Relaxed structures from a DFT study of these cases:
- solid C12H26Br2N2Si (SMILES CC1C(C)N(C(C)(C)C)[Si](Br)(Br)N1C(C)(C)C); molecular crystal, 4 formula units per primitive cell, an ordered model of a disordered crystal
- gaseous C12H26Br2N2Si (SMILES CC1C(C)N(C(C)(C)C)[Si](Br)(Br)N1C(C)(C)C); 4 formula units per primitive cell, an ordered model of a disordered crystal

They can include metastable forms, forms that only their symmetry keeps from distorting, and reference structures, such as a clean host or a free molecule. Many lattices were held, and may come from another functional.

The crystal (C12H26Br2N2Si), relaxed in rev-vdW-DF2 with the lattice free:
{"group": "P2_1/c", "cell": {"a": 7.068, "b": 15.551, "c": 15.391, "beta": 98.53}, "sites": [["Br", "4e", 0.0169, 0.7423, 0.7821], ["Br", "4e", 0.4853, 0.2227, 0.2009], ["C", "4e", 0.0589, 0.2403, 0.4879], ["C", "4e", 0.0794, 0.0312, 0.3579], ["C", "4e", 0.1368, 0.5403, 0.1742], ["C", "4e", 0.1595, 0.7327, 0.0312], ["C", "4e", 0.1733, 0.5338, 0.2748], ["C", "4e", 0.1856, 0.578, 0.5276], ["C", "4e", 0.2224, 0.6388, 0.0519], ["C", "4e", 0.2458, 0.0334, 0.6371], ["C", "4e", 0.3173, 0.6283, 0.5982], ["C", "4e", 0.3242, 0.5789, 0.6847], ["C", "4e", 0.4253, 0.6233, 0.0314], ["C", "4e", 0.4811, 0.1345, 0.9278], ["H", "4e", 0.0419, 0.5709, 0.5462], ["H", "4e", 0.0866, 0.5804, 0.3055], ["H", "4e", 0.1047, 0.1929, 0.0013], ["H", "4e", 0.1122, 0.0414, 0.4294], ["H", "4e", 0.1167, 0.2009, 0.5453], ["H", "4e", 0.1209, 0.5958, 0.0113], ["H", "4e", 0.1229, 0.2176, 0.431], ["H", "4e", 0.13, 0.5337, 0.8436], ["H", "4e", 0.1348, 0.0312, 0.7949], ["H", "4e", 0.1607, 0.0789, 0.3255], ["H", "4e", 0.1723, 0.6086, 0.4624], ["H", "4e", 0.1805, 0.5755, 0.7038], ["H", "4e", 0.1994, 0.0953, 0.6616], ["H", "4e", 0.2197, 0.0355, 0.5649], ["H", "4e", 0.2235, 0.7458, 0.4737], ["H", "4e", 0.2453, 0.5132, 0.5218], ["H", "4e", 0.3253, 0.5446, 0.3002], ["H", "4e", 0.3744, 0.5127, 0.6768], ["H", "4e", 0.3829, 0.1681, 0.8765], ["H", "4e", 0.4008, 0.0268, 0.6584], ["H", "4e", 0.4219, 0.6093, 0.7383], ["H", "4e", 0.4229, 0.0698, 0.9367], ["H", "4e", 0.4291, 0.6319, 0.9604], ["H", "4e", 0.4748, 0.1699, 0.4325], ["H", "4e", 0.4769, 0.5584, 0.0503], ["H", "4e", 0.4842, 0.1699, 0.9902], ["N", "4e", 0.2055, 0.6244, 0.1461], ["N", "4e", 0.2414, 0.7158, 0.6093], ["Si", "4e", 0.2443, 0.7203, 0.1996]]}

A free molecule (2 Br, 12 C, 26 H, 2 N and 1 Si atoms), relaxed in rev-vdW-DF2:
43
pbc="F F F"
H -0.736 3.038 0.262
H -2.274 2.167 0.489
H -1.272 1.864 -0.96
H -1.364 -2.398 1.494
H -1.458 -1.028 2.632
H 0.114 -1.511 1.928
H 3.634 0.579 0.12
H 3.089 2.165 -0.495
H 4.045 2.06 1.008
H 1.331 0.555 3.132
H 2.581 -0.367 2.252
H 3.018 1.121 3.139
H 1.411 3.526 0.752
H 2.378 3.353 2.239
H 0.657 2.925 2.258
H -1.739 -3.426 -0.478
H -2.955 -3.177 -1.756
H -3.027 -2.202 -0.276
H -2.957 -0.059 -1.772
H -2.962 -1.138 -3.186
H -1.677 0.092 -3.007
H 0.111 -1.722 -3.253
H -1.174 -2.936 -3.409
H 0.083 -3.133 -2.157
H -0.552 1.113 1.942
H -2.255 -0.256 0.406
Br 1.517 0.658 -2.817
Br 2.58 -1.908 -0.609
N 0.911 0.821 0.442
N -0.587 -0.92 -0.713
C -1.239 2.074 0.121
C -0.962 -1.402 1.72
C 3.259 1.57 0.414
C 2.242 0.645 2.519
C 1.569 2.902 1.644
C -2.34 -2.667 -0.999
C -2.31 -0.624 -2.461
C -0.544 -2.398 -2.685
C -0.511 0.941 0.852
C -1.175 -0.427 0.557
C 1.974 1.472 1.248
C -1.437 -1.636 -1.697
Si 1.004 -0.306 -0.839
